Relaxed structures from a DFT study of O on C's site at the C core of the basal 90° Shockley partial in SiC (P63mc)

They can include metastable forms and reference structures, such as a clean host or a free molecule. Learned potentials proposed many of the starting structures, and made any amorphous part.

The defect in the dipole's cell (C447OSi448, charge -1, net moment 1 μB), relaxed in r2SCAN:
896
Lattice="19.5527 -20.1928 -1.5565 17.7566 20.1928 1.5522 0 0 12.3107" pbc="T T T"
Si 8.759 -2.307 -0.067
C 17.58 -17.965 -0.014
Si 19.378 -17.348 -0.012
C 19.46 -15.452 -0.009
Si 15.943 -14.792 -0.008
Si 21.254 -14.836 -0.011
C 15.971 -12.9 -0.007
C 21.288 -12.931 -0.01
Si 14.207 -12.266 -0.007
Si 19.517 -12.293 -0.009
Si 24.862 -12.329 -0.016
C 14.201 -10.391 -0.008
C 19.521 -10.399 -0.008
C 24.868 -10.411 -0.01
Si 12.425 -9.774 -0.007
Si 17.742 -9.763 -0.007
Si 23.086 -9.767 -0.008
Si 28.433 -9.767 -0.01
C 12.403 -7.898 -0.009
C 17.717 -7.87 -0.007
C 23.074 -7.853 -0.007
C 28.438 -7.836 -0.004
Si 8.874 -7.332 -0.022
Si 14.161 -7.261 -0.008
Si 19.487 -7.242 -0.007
Si 24.855 -7.206 -0.005
Si 30.23 -7.207 -0.012
C 8.864 -5.48 -0.039
C 14.113 -5.381 -0.008
C 19.432 -5.351 -0.007
C 24.825 -5.292 -0.001
C 30.253 -5.29 -0.017
Si 5.393 -4.824 -0.003
Si 10.593 -4.795 -0.021
Si 15.86 -4.734 -0.007
Si 21.197 -4.709 -0.008
Si 32.073 -4.689 -0.008
Si 26.614 -4.622 0.034
C 5.474 -2.933 0.004
C 10.529 -2.91 -0.027
C 15.753 -2.843 -0.004
C 21.084 -2.813 -0.011
C 32.152 -2.783 -0.014
Si 3.767 -2.231 0.017
Si 13.959 -2.226 -0.005
Si 19.262 -2.197 -0.006
Si 24.64 -2.119 0.013
Si 30.367 -2.107 -0.026
C 13.753 -0.341 0.006
C 19.061 -0.311 -0.004
C 36.002 -0.306 -0.005
C 26.56 -2.686 0.093
C 4.064 -0.392 0.053
Si 6.516 0.122 0.113
Si 27.171 0.539 0.372
Si 9.261 0.221 1.37
Si 25.081 0.534 1.404
C 20.237 -17.986 1.526
C 22.132 -15.48 1.525
C 16.81 -15.43 1.53
Si 23.939 -14.883 1.516
Si 18.592 -14.812 1.529
C 23.963 -12.961 1.522
C 13.327 -12.875 1.532
C 18.626 -12.914 1.53
Si 16.859 -12.278 1.53
Si 22.187 -12.311 1.528
C 11.547 -10.4 1.532
C 16.858 -10.393 1.53
C 22.193 -10.406 1.531
C 27.54 -10.417 1.529
Si 9.77 -9.794 1.531
Si 15.082 -9.765 1.53
Si 20.41 -9.768 1.531
Si 25.76 -9.767 1.53
C 9.756 -7.929 1.523
C 15.055 -7.88 1.528
C 20.389 -7.866 1.532
C 25.759 -7.841 1.533
Si 11.512 -7.29 1.525
Si 16.818 -7.249 1.531
Si 22.165 -7.232 1.532
Si 27.545 -7.194 1.539
C 6.231 -5.474 1.536
C 11.477 -5.416 1.519
C 16.762 -5.363 1.531
C 22.115 -5.335 1.533
C 27.551 -5.272 1.55
Si 8 -4.892 1.501
Si 13.216 -4.757 1.527
Si 18.518 -4.723 1.531
Si 23.889 -4.681 1.536
Si 29.378 -4.657 1.536
C 8.011 -3.07 1.464
C 2.868 -2.889 1.548
C 13.122 -2.867 1.528
C 18.403 -2.83 1.531
C 23.774 -2.785 1.537
C 29.447 -2.759 1.536
Si 11.334 -2.263 1.518
Si 16.595 -2.209 1.535
Si 21.937 -2.177 1.533
Si 33.107 -2.172 1.528
C 11.075 -0.381 1.538
C 1.338 -0.326 1.547
C 16.383 -0.323 1.547
C 21.697 -0.294 1.529
C 33.349 -0.279 1.5
Si 3.183 0.268 1.527
Si 19.899 0.329 1.537
Si 35.152 0.336 1.521
Si 29.922 0.397 1.527
C 8.988 2.119 1.501
C 3.385 2.167 1.538
C 19.735 2.221 1.54
Si 5.238 2.714 1.521
Si 10.771 2.769 1.536
Si 16.166 2.826 1.545
Si 21.477 2.865 1.54
Si 31.86 2.898 1.546
C 5.28 4.645 1.525
C 10.707 4.672 1.54
C 16.081 4.718 1.544
C 21.404 4.749 1.547
C 31.923 4.785 1.547
Si 7.08 5.284 1.517
Si 12.485 5.325 1.542
Si 17.848 5.357 1.545
C 7.088 7.214 1.534
C 12.454 7.235 1.543
C 17.805 7.252 1.546
C 28.428 7.329 1.548
Si 10.663 7.857 1.545
Si 16.02 7.874 1.547
Si 21.345 7.886 1.548
C 10.66 9.775 1.548
C 16.008 9.767 1.548
C 21.328 9.762 1.547
C 26.643 9.784 1.546
Si 14.23 10.406 1.549
Si 19.556 10.394 1.548
Si 24.866 10.389 1.547
C 19.564 12.282 1.549
C 24.859 12.256 1.544
Si 21.339 12.894 1.549
Si 6.328 -2.382 1.593
Si 27.656 -2.093 1.61
Si 14.552 0.296 1.563
C 14.398 2.19 1.55
C 30.084 2.292 1.561
C 24.916 2.387 1.553
Si 26.667 2.994 1.604
C 26.67 4.85 1.577
Si 23.153 5.405 1.554
Si 28.43 5.464 1.552
C 23.123 7.283 1.552
Si 26.653 7.923 1.554
C 14.246 12.311 1.551
Si 16.034 12.93 1.551
C 16.085 14.822 1.553
C 21.374 14.772 1.551
Si 17.881 15.446 1.553
C 17.989 17.339 1.557
Si 16.246 17.993 1.554
C 28.152 -0.238 1.741
C 6.748 -0.572 1.904
C 8.243 -0.563 2.659
Si 8.776 -2.37 2.98
Si 24.681 -2.123 3.045
C 24.414 -0.239 3.001
C 30.814 -0.247 3.017
Si 22.56 0.359 3.047
Si 7.948 2.717 3.021
C 17.578 -17.965 3.066
Si 19.377 -17.348 3.067
C 19.461 -15.453 3.069
Si 15.954 -14.779 3.07
Si 21.256 -14.837 3.068
C 15.978 -12.892 3.07
C 21.289 -12.931 3.068
Si 14.21 -12.268 3.072
Si 19.517 -12.294 3.07
Si 24.86 -12.332 3.065
C 14.203 -10.393 3.07
C 19.521 -10.4 3.07
C 24.867 -10.414 3.069
Si 12.427 -9.777 3.067
Si 17.741 -9.765 3.07
Si 23.086 -9.768 3.07
Si 28.431 -9.768 3.071
C 12.405 -7.904 3.06
C 17.715 -7.871 3.069
C 23.074 -7.854 3.071
C 28.438 -7.836 3.079
Si 8.874 -7.337 3.065
Si 14.162 -7.267 3.064
Si 19.486 -7.243 3.07
Si 24.856 -7.208 3.072
Si 30.229 -7.208 3.08
C 8.865 -5.484 3.052
C 14.115 -5.389 3.061
C 19.429 -5.353 3.07
C 24.828 -5.295 3.072
C 30.254 -5.29 3.087
Si 5.383 -4.834 3.087
Si 10.599 -4.813 3.06
Si 15.859 -4.736 3.068
Si 21.195 -4.711 3.07
Si 32.079 -4.697 3.077
Si 26.617 -4.625 3.078
C 5.447 -2.966 3.111
C 10.552 -2.923 3.066
C 15.75 -2.844 3.07
C 21.077 -2.818 3.069
C 32.172 -2.802 3.081
C 26.568 -2.691 3.081
Si 3.75 -2.258 3.092
Si 13.949 -2.235 3.074
Si 19.258 -2.199 3.07
Si 30.405 -2.111 3.072
C 3.937 -0.364 3.109
C 13.674 -0.354 3.117
C 19.049 -0.314 3.066
C 35.981 -0.304 3.069
Si 0.487 0.314 3.077
Si 17.248 0.314 3.073
Si 32.558 0.362 3.053
C 6.075 2.113 3.086
C 11.673 2.132 3.095
C 17.083 2.208 3.077
C 22.362 2.246 3.081
C 32.711 2.258 3.079
Si 2.505 2.812 3.078
Si 13.463 2.788 3.09
Si 18.835 2.844 3.077
Si 24.077 2.93 3.103
Si 34.49 2.871 3.077
Si 29.28 3.003 3.096
C 7.964 4.639 3.051
C 13.388 4.687 3.083
C 18.751 4.731 3.082
C 24.037 4.802 3.104
C 29.303 4.856 3.086
Si 9.768 5.278 3.075
Si 15.167 5.339 3.084
Si 20.509 5.374 3.085
Si 25.788 5.448 3.111
Si 31.074 5.443 3.085
C 9.765 7.208 3.081
C 15.129 7.242 3.085
C 20.468 7.261 3.086
C 25.774 7.315 3.096
Si 7.982 7.851 3.078
Si 13.339 7.863 3.086
Si 18.688 7.878 3.085
Si 23.997 7.906 3.091
Si 29.312 7.929 3.087
C 13.333 9.77 3.088
C 18.672 9.763 3.086
C 23.983 9.77 3.086
Si 11.553 10.419 3.087
Si 16.898 10.4 3.087
Si 22.208 10.386 3.087
C 11.564 12.343 3.09
C 16.912 12.296 3.089
C 22.206 12.261 3.087
Si 18.692 12.915 3.089
Si 23.977 12.86 3.086
Si 13.361 12.952 3.088
C 18.739 14.8 3.091
C 13.402 14.851 3.088
Si 20.524 15.42 3.093
Si 15.212 15.467 3.09
C 15.313 17.364 3.089
Si 18.899 17.975 3.095
Si 5.725 0.225 3.184
Si 11.781 0.233 3.157
C 27.53 2.38 3.151
Si 27.875 0.567 3.446
Si 8.279 0.196 4.412
Si 29.968 0.544 4.475
C 20.233 -17.985 4.611
C 22.128 -15.477 4.611
C 16.809 -15.433 4.609
Si 23.933 -14.874 4.613
Si 18.593 -14.814 4.61
C 23.961 -12.957 4.609
C 13.325 -12.882 4.611
C 18.626 -12.915 4.609
Si 16.86 -12.279 4.61
Si 22.185 -12.31 4.609
C 11.549 -10.4 4.608
C 16.858 -10.394 4.61
C 22.193 -10.405 4.609
C 27.539 -10.42 4.608
Si 9.771 -9.8 4.61
Si 15.082 -9.765 4.608
Si 20.41 -9.767 4.609
Si 25.76 -9.767 4.609
C 9.759 -7.939 4.602
C 15.054 -7.881 4.606
C 20.39 -7.864 4.609
C 25.757 -7.84 4.612
Si 11.519 -7.308 4.598
Si 16.817 -7.25 4.607
Si 22.168 -7.23 4.61
Si 27.54 -7.185 4.617
C 6.241 -5.475 4.613
C 11.493 -5.446 4.591
C 16.763 -5.365 4.606
C 22.122 -5.33 4.609
C 27.529 -5.248 4.629
Si 8.001 -4.867 4.589
Si 13.232 -4.782 4.606
Si 18.519 -4.725 4.608
Si 23.9 -4.674 4.608
Si 29.332 -4.607 4.612
C 8.027 -3.013 4.559
C 2.853 -2.88 4.626
C 13.163 -2.903 4.611
C 18.405 -2.832 4.607
C 23.807 -2.77 4.599
C 29.33 -2.631 4.608
Si 6.337 -2.304 4.64
Si 11.387 -2.35 4.635
Si 16.602 -2.212 4.607
Si 21.948 -2.175 4.601
Si 33.117 -2.173 4.611
C 1.308 -0.323 4.626
C 16.409 -0.326 4.607
C 21.699 -0.295 4.576
C 33.351 -0.281 4.608
Si 3.114 0.289 4.641
Si 14.595 0.293 4.615
Si 19.899 0.327 4.594
Si 35.152 0.336 4.616
Si 25.122 0.386 4.601
C 8.791 2.068 4.551
C 3.359 2.18 4.63
C 14.412 2.187 4.614
C 19.731 2.22 4.613
C 24.963 2.285 4.634
C 30.143 2.394 4.624
Si 10.684 2.68 4.613
Si 5.198 2.774 4.634
Si 16.173 2.828 4.615
Si 21.471 2.865 4.616
Si 31.895 2.94 4.62
C 10.662 4.619 4.617
C 5.262 4.677 4.623
C 16.084 4.718 4.619
C 21.402 4.75 4.623
C 31.944 4.813 4.622
Si 7.072 5.28 4.609
Si 12.459 5.296 4.619
Si 17.85 5.358 4.621
Si 23.147 5.417 4.63
Si 28.43 5.453 4.635
C 7.087 7.211 4.617
C 12.441 7.218 4.621
C 17.806 7.252 4.623
C 23.119 7.29 4.629
C 28.429 7.322 4.628
Si 10.656 7.852 4.621
Si 16.019 7.872 4.623
Si 21.343 7.889 4.626
Si 26.654 7.921 4.632
C 10.658 9.771 4.624
C 16.008 9.766 4.624
C 21.326 9.763 4.626
C 26.644 9.78 4.624
Si 14.23 10.406 4.625
Si 19.555 10.394 4.626
Si 24.867 10.385 4.625
C 14.245 12.312 4.627
C 19.561 12.28 4.628
C 24.86 12.251 4.623
Si 16.034 12.93 4.627
Si 21.335 12.889 4.628
C 16.082 14.823 4.628
C 21.367 14.763 4.632
Si 17.878 15.447 4.629
C 17.982 17.342 4.631
Si 16.238 17.994 4.628
Si 27.377 -2.066 4.676
C 6.515 -0.412 4.728
Si 26.673 2.976 4.678
C 26.667 4.837 4.653
C 10.991 -0.522 4.83
C 26.895 -0.233 4.801
C 9.442 -0.56 5.608
Si 8.95 -2.376 6.028
C 17.581 -17.965 6.145
Si 15.944 -14.793 6.147
C 15.972 -12.901 6.148
C 21.288 -12.932 6.149
Si 14.208 -12.267 6.148
Si 19.517 -12.294 6.148
Si 24.862 -12.333 6.148
C 14.204 -10.393 6.148
C 19.521 -10.399 6.148
C 24.868 -10.414 6.148
Si 12.427 -9.78 6.148
Si 17.742 -9.764 6.148
Si 23.086 -9.768 6.148
Si 28.432 -9.768 6.146
C 12.406 -7.908 6.144
C 17.715 -7.87 6.147
C 23.074 -7.854 6.149
Si 8.874 -7.34 6.14
Si 14.164 -7.271 6.147
Si 19.486 -7.243 6.148
Si 30.229 -7.207 6.142
C 8.876 -5.491 6.124
C 14.121 -5.395 6.148
C 19.431 -5.352 6.147
C 30.253 -5.29 6.138
Si 5.387 -4.817 6.144
Si 15.866 -4.741 6.148
Si 21.197 -4.71 6.147
Si 32.073 -4.689 6.147
C 5.451 -2.948 6.146
C 15.77 -2.851 6.15
C 21.084 -2.814 6.142
C 32.153 -2.783 6.141
Si 19.264 -2.198 6.145
Si 30.368 -2.107 6.129
C 19.068 -0.313 6.142
C 24.235 -0.263 6.104
C 30.636 -0.214 6.082
Si 17.258 0.314 6.147
Si 22.493 0.349 6.128
Si 32.492 0.373 6.127
C 11.709 2.13 6.136
Si 7.95 2.69 6.134
Si 13.48 2.801 6.146
C 7.966 4.624 6.15
Si 19.379 -17.349 6.152
C 19.461 -15.454 6.15
Si 21.255 -14.838 6.153
C 28.438 -7.836 6.151
Si 24.855 -7.207 6.15
C 24.825 -5.292 6.154
Si 10.632 -4.874 6.151
Si 26.614 -4.622 6.189
C 10.639 -3.046 6.161
C 26.56 -2.686 6.248
Si 3.752 -2.243 6.162
Si 13.983 -2.242 6.151
Si 24.64 -2.119 6.168
C 3.933 -0.35 6.18
C 13.803 -0.355 6.155
C 35.992 -0.305 6.151
Si 5.779 0.237 6.25
Si 12 0.237 6.193
Si 0.481 0.315 6.166
C 6.077 2.131 6.187
C 17.086 2.207 6.152
C 22.352 2.245 6.152
C 32.7 2.259 6.157
C 27.518 2.356 6.229
Si 2.495 2.819 6.172
Si 18.838 2.842 6.154
Si 24.071 2.934 6.156
Si 34.487 2.868 6.16
Si 29.271 2.951 6.179
C 13.396 4.695 6.155
C 18.753 4.73 6.159
C 24.034 4.803 6.162
C 29.297 4.825 6.172
Si 9.765 5.274 6.154
Si 15.172 5.343 6.156
Si 20.51 5.373 6.162
Si 25.788 5.446 6.185
Si 31.067 5.431 6.163
C 9.764 7.206 6.158
C 15.131 7.244 6.16
C 20.469 7.261 6.165
C 25.773 7.313 6.173
Si 7.982 7.848 6.159
Si 13.34 7.862 6.158
Si 18.689 7.878 6.163
Si 23.997 7.904 6.169
Si 29.313 7.929 6.164
C 13.335 9.767 6.161
C 18.672 9.763 6.164
C 23.983 9.768 6.165
Si 11.555 10.414 6.163
Si 16.898 10.4 6.163
Si 22.209 10.387 6.165
C 11.57 12.331 6.167
C 16.911 12.296 6.166
C 22.209 12.262 6.165
Si 13.363 12.949 6.167
Si 18.691 12.915 6.166
Si 23.983 12.86 6.164
C 13.407 14.848 6.17
C 18.735 14.802 6.169
Si 20.518 15.422 6.17
Si 15.214 15.466 6.169
C 15.319 17.363 6.17
Si 18.884 17.975 6.174
Si 27.17 0.539 6.528
Si 9.416 0.174 7.482
Si 8.016 -4.843 7.645
C 8.057 -2.98 7.585
Si 25.08 0.534 7.559
C 8.992 2.067 7.609
C 20.239 -17.987 7.695
C 22.131 -15.483 7.695
C 16.809 -15.431 7.686
Si 23.938 -14.886 7.698
Si 18.591 -14.812 7.687
C 23.962 -12.963 7.69
C 13.328 -12.875 7.688
C 18.625 -12.914 7.686
Si 16.859 -12.278 7.686
Si 22.186 -12.311 7.688
C 11.549 -10.4 7.69
C 16.858 -10.394 7.686
C 22.193 -10.406 7.687
C 27.541 -10.417 7.685
Si 9.77 -9.797 7.689
Si 15.082 -9.766 7.688
Si 20.41 -9.768 7.687
Si 25.761 -9.766 7.686
C 9.759 -7.933 7.682
C 15.055 -7.882 7.688
C 20.389 -7.866 7.687
C 25.759 -7.84 7.689
Si 11.523 -7.313 7.69
Si 16.818 -7.251 7.687
Si 22.165 -7.232 7.687
Si 27.545 -7.193 7.694
C 6.248 -5.456 7.679
C 11.503 -5.458 7.694
C 16.765 -5.366 7.688
C 22.115 -5.336 7.688
C 27.551 -5.272 7.705
Si 13.234 -4.773 7.688
Si 18.522 -4.725 7.687
Si 23.888 -4.681 7.691
Si 29.378 -4.657 7.691
C 2.856 -2.881 7.696
C 13.169 -2.886 7.693
C 18.412 -2.833 7.686
C 23.773 -2.785 7.692
C 29.448 -2.759 7.691
Si 6.341 -2.32 7.665
Si 11.398 -2.295 7.689
Si 16.611 -2.212 7.69
Si 21.936 -2.178 7.687
Si 33.106 -2.172 7.686
C 6.475 -0.515 7.736
C 11.235 -0.405 7.715
C 1.311 -0.325 7.71
C 16.425 -0.326 7.691
C 21.696 -0.295 7.684
C 33.35 -0.279 7.659
Si 3.119 0.284 7.72
Si 14.62 0.297 7.698
Si 19.898 0.327 7.691
Si 35.153 0.335 7.683
Si 29.923 0.397 7.682
C 3.362 2.176 7.717
C 14.415 2.191 7.686
C 19.734 2.22 7.694
C 30.085 2.292 7.716
C 24.915 2.386 7.709
Si 5.206 2.752 7.726
Si 10.778 2.755 7.672
Si 16.176 2.83 7.69
Si 21.476 2.864 7.695
Si 31.861 2.897 7.702
C 5.267 4.663 7.717
C 10.704 4.661 7.688
C 16.086 4.721 7.695
C 21.404 4.749 7.702
C 26.67 4.85 7.732
C 31.924 4.784 7.702
Si 7.077 5.27 7.695
Si 12.484 5.322 7.695
Si 17.852 5.359 7.697
Si 23.153 5.404 7.71
Si 28.43 5.464 7.707
C 7.087 7.206 7.699
C 12.452 7.233 7.699
C 17.807 7.253 7.7
C 23.123 7.282 7.708
C 28.429 7.329 7.703
Si 10.66 7.852 7.697
Si 16.021 7.875 7.699
Si 21.346 7.887 7.704
Si 26.654 7.921 7.71
C 10.659 9.772 7.702
C 16.008 9.768 7.701
C 21.328 9.762 7.704
C 26.644 9.78 7.703
Si 14.23 10.406 7.701
Si 19.556 10.394 7.703
Si 24.867 10.385 7.704
C 24.861 12.249 7.701
C 14.246 12.311 7.705
C 19.563 12.282 7.705
Si 16.033 12.93 7.705
Si 21.338 12.894 7.704
C 16.082 14.822 7.708
C 21.37 14.77 7.705
Si 17.876 15.447 7.708
C 17.98 17.341 7.713
Si 16.239 17.993 7.71
Si 27.656 -2.093 7.765
Si 26.666 2.994 7.76
C 28.153 -0.238 7.896
C 8.74 -0.527 9.031
Si 8.829 -2.34 9.142
C 17.576 -17.964 9.224
Si 19.375 -17.348 9.229
C 19.457 -15.452 9.226
Si 15.953 -14.778 9.225
Si 21.251 -14.837 9.228
C 15.977 -12.892 9.226
C 21.286 -12.931 9.226
Si 14.209 -12.268 9.228
Si 19.515 -12.293 9.226
Si 24.865 -12.333 9.222
C 14.204 -10.394 9.228
C 19.52 -10.399 9.226
C 24.87 -10.413 9.225
Si 12.428 -9.778 9.229
Si 17.741 -9.765 9.226
Si 23.087 -9.768 9.225
Si 28.433 -9.766 9.225
C 12.409 -7.907 9.23
C 17.715 -7.871 9.227
C 23.075 -7.854 9.226
C 28.438 -7.835 9.234
Si 8.874 -7.322 9.215
Si 14.164 -7.266 9.228
Si 19.486 -7.244 9.226
Si 24.856 -7.207 9.227
Si 30.23 -7.207 9.235
C 8.868 -5.462 9.201
C 14.12 -5.387 9.229
C 19.43 -5.353 9.227
C 24.828 -5.295 9.227
C 30.255 -5.29 9.243
Si 5.386 -4.83 9.216
Si 10.616 -4.818 9.217
Si 15.866 -4.737 9.228
Si 21.195 -4.711 9.226
Si 32.08 -4.697 9.233
Si 26.617 -4.625 9.234
C 5.451 -2.962 9.206
C 10.58 -2.954 9.214
C 15.769 -2.846 9.231
C 21.078 -2.818 9.226
C 32.172 -2.802 9.237
C 26.568 -2.691 9.236
Si 3.748 -2.253 9.232
Si 13.98 -2.229 9.234
Si 19.261 -2.199 9.228
Si 24.68 -2.123 9.201
Si 30.405 -2.111 9.228
C 13.797 -0.343 9.243
C 19.053 -0.315 9.225
C 35.985 -0.304 9.234
C 24.412 -0.239 9.157
C 30.813 -0.247 9.173
Si 5.771 0.17 9.209
Si 11.982 0.265 9.247
Si 17.256 0.315 9.233
Si 22.557 0.358 9.204
Si 32.558 0.363 9.21
C 11.735 2.163 9.217
C 17.083 2.209 9.232
C 22.36 2.245 9.237
C 32.711 2.258 9.235
Si 8.025 2.628 9.188
Si 13.499 2.812 9.227
Si 18.835 2.845 9.232
Si 34.489 2.871 9.235
C 7.987 4.592 9.214
C 13.41 4.707 9.232
C 18.752 4.732 9.236
C 29.303 4.856 9.242
Si 9.78 5.276 9.227
Si 15.18 5.35 9.235
Si 20.509 5.374 9.24
Si 31.074 5.443 9.24
C 9.767 7.208 9.235
C 15.136 7.25 9.238
C 20.469 7.262 9.242
Si 7.985 7.85 9.235
Si 13.345 7.871 9.237
Si 18.689 7.88 9.24
Si 23.997 7.906 9.247
Si 29.313 7.929 9.243
C 13.335 9.775 9.24
C 18.672 9.764 9.241
C 23.983 9.77 9.243
Si 11.554 10.42 9.24
Si 16.898 10.401 9.241
Si 22.21 10.39 9.242
C 11.564 12.344 9.244
C 16.911 12.297 9.243
C 22.212 12.268 9.241
Si 18.692 12.916 9.243
Si 23.986 12.872 9.237
Si 13.361 12.952 9.243
C 18.737 14.802 9.246
C 13.402 14.852 9.244
Si 20.52 15.422 9.243
Si 15.211 15.467 9.246
C 15.313 17.364 9.248
C 3.948 -0.361 9.26
Si 0.494 0.313 9.257
C 6.128 2.045 9.266
C 27.529 2.38 9.306
Si 2.508 2.808 9.263
Si 24.076 2.93 9.258
Si 29.279 3.003 9.251
C 24.037 4.801 9.259
Si 25.788 5.448 9.267
C 25.773 7.314 9.253
Si 18.886 17.974 9.252
Si 27.875 0.567 9.601
Si 9.277 0.206 10.629
Si 29.966 0.544 10.631
Si 7.998 -4.85 10.736
C 8.001 -2.985 10.695
Si 6.287 -2.398 10.734
O 6.261 -0.649 10.698
C 21.697 -0.295 10.735
C 9.017 2.107 10.716
C 20.24 -17.986 10.763
C 22.132 -15.48 10.762
C 16.806 -15.432 10.764
Si 23.94 -14.885 10.756
Si 18.589 -14.812 10.765
C 23.963 -12.963 10.758
C 13.324 -12.881 10.767
C 18.624 -12.914 10.765
Si 16.858 -12.278 10.766
Si 22.187 -12.311 10.762
C 11.548 -10.399 10.766
C 16.858 -10.393 10.766
C 22.194 -10.406 10.764
C 27.541 -10.417 10.761
Si 9.771 -9.794 10.763
Si 15.082 -9.764 10.766
Si 20.411 -9.767 10.764
Si 25.762 -9.765 10.763
C 9.758 -7.929 10.754
C 15.056 -7.879 10.766
C 20.391 -7.864 10.765
C 25.758 -7.838 10.767
Si 11.516 -7.292 10.763
Si 16.819 -7.249 10.766
Si 22.168 -7.229 10.765
Si 27.54 -7.184 10.772
C 6.237 -5.461 10.76
C 11.485 -5.423 10.763
C 16.764 -5.364 10.767
C 22.122 -5.33 10.765
C 27.529 -5.248 10.784
Si 13.222 -4.757 10.763
Si 18.52 -4.724 10.766
Si 23.9 -4.674 10.764
Si 29.332 -4.606 10.768
C 2.872 -2.884 10.779
C 13.137 -2.868 10.766
C 18.408 -2.831 10.768
C 23.807 -2.769 10.755
C 29.33 -2.631 10.763
Si 11.353 -2.258 10.752
Si 16.606 -2.209 10.771
Si 21.948 -2.175 10.758
Si 33.118 -2.173 10.768
Si 27.377 -2.066 10.831
C 11.135 -0.375 10.768
C 1.349 -0.327 10.794
C 16.418 -0.323 10.777
C 33.351 -0.281 10.765
Si 3.202 0.265 10.845
Si 14.611 0.302 10.783
Si 19.896 0.328 10.755
Si 35.153 0.336 10.776
Si 25.121 0.386 10.756
C 3.399 2.164 10.801
C 14.418 2.197 10.774
C 19.728 2.221 10.771
C 24.963 2.285 10.79
C 30.142 2.394 10.779
Si 5.259 2.706 10.804
Si 10.794 2.772 10.751
Si 16.177 2.833 10.773
Si 21.469 2.865 10.773
Si 31.893 2.941 10.775
Si 26.672 2.976 10.834
C 5.287 4.637 10.788
C 10.715 4.675 10.767
C 16.089 4.723 10.775
C 21.401 4.75 10.778
C 26.667 4.837 10.808
C 31.943 4.814 10.777
Si 7.091 5.262 10.759
Si 12.492 5.33 10.771
Si 17.853 5.36 10.776
Si 23.147 5.417 10.786
Si 28.43 5.454 10.791
C 7.092 7.202 10.769
C 12.457 7.239 10.776
C 17.808 7.254 10.779
C 23.119 7.291 10.785
C 28.429 7.323 10.784
Si 10.664 7.858 10.773
Si 16.023 7.877 10.778
Si 21.343 7.891 10.781
Si 26.654 7.922 10.788
C 10.661 9.775 10.778
C 16.009 9.77 10.78
C 21.327 9.766 10.78
C 26.643 9.781 10.781
Si 14.231 10.409 10.78
Si 19.555 10.395 10.781
Si 24.867 10.39 10.78
C 14.246 12.314 10.782
C 19.563 12.282 10.782
C 24.862 12.259 10.777
Si 16.034 12.931 10.783
Si 21.337 12.893 10.78
C 16.083 14.823 10.784
C 21.37 14.767 10.78
Si 17.879 15.448 10.786
C 17.985 17.343 10.792
Si 16.24 17.994 10.789
C 26.895 -0.233 10.956
C 8.457 -0.434 12.143
C 30.634 -0.214 12.237
C 24.236 -0.263 12.26
Si 0.5 0.312 12.321
Si 11.937 0.274 12.316
Si 17.247 0.316 12.318
Si 22.493 0.349 12.284
Si 32.49 0.374 12.281
C 6.25 2.039 12.308
C 11.721 2.17 12.308
C 17.08 2.209 12.316
C 22.352 2.245 12.307
C 32.698 2.26 12.313
Si 8.066 2.714 12.267
Si 2.508 2.811 12.321
Si 13.491 2.813 12.313
Si 18.835 2.843 12.313
Si 24.071 2.934 12.312
Si 34.483 2.869 12.315
Si 29.271 2.951 12.334
C 8.006 4.637 12.293
C 13.406 4.707 12.313
C 18.752 4.731 12.316
C 24.034 4.803 12.317
C 29.296 4.825 12.328
Si 9.794 5.297 12.305
Si 15.178 5.349 12.314
Si 20.509 5.373 12.318
Si 25.787 5.447 12.34
Si 31.066 5.432 12.319
C 9.774 7.219 12.313
C 15.136 7.249 12.316
C 20.469 7.261 12.32
C 25.773 7.314 12.329
Si 7.986 7.852 12.309
Si 13.346 7.871 12.316
Si 18.689 7.879 12.319
Si 23.997 7.906 12.324
Si 29.312 7.931 12.321
C 13.337 9.773 12.319
C 18.672 9.764 12.32
C 23.983 9.772 12.319
Si 11.556 10.416 12.319
Si 16.898 10.401 12.32
Si 22.209 10.39 12.32
C 11.57 12.333 12.322
C 16.911 12.297 12.321
C 22.209 12.266 12.319
Si 13.364 12.949 12.323
Si 18.692 12.916 12.321
Si 23.982 12.868 12.317
C 13.408 14.848 12.326
C 18.74 14.801 12.323
Si 20.525 15.423 12.323
Si 15.215 15.466 12.325
C 15.321 17.362 12.328
Si 18.901 17.975 12.334
C 27.518 2.356 12.385
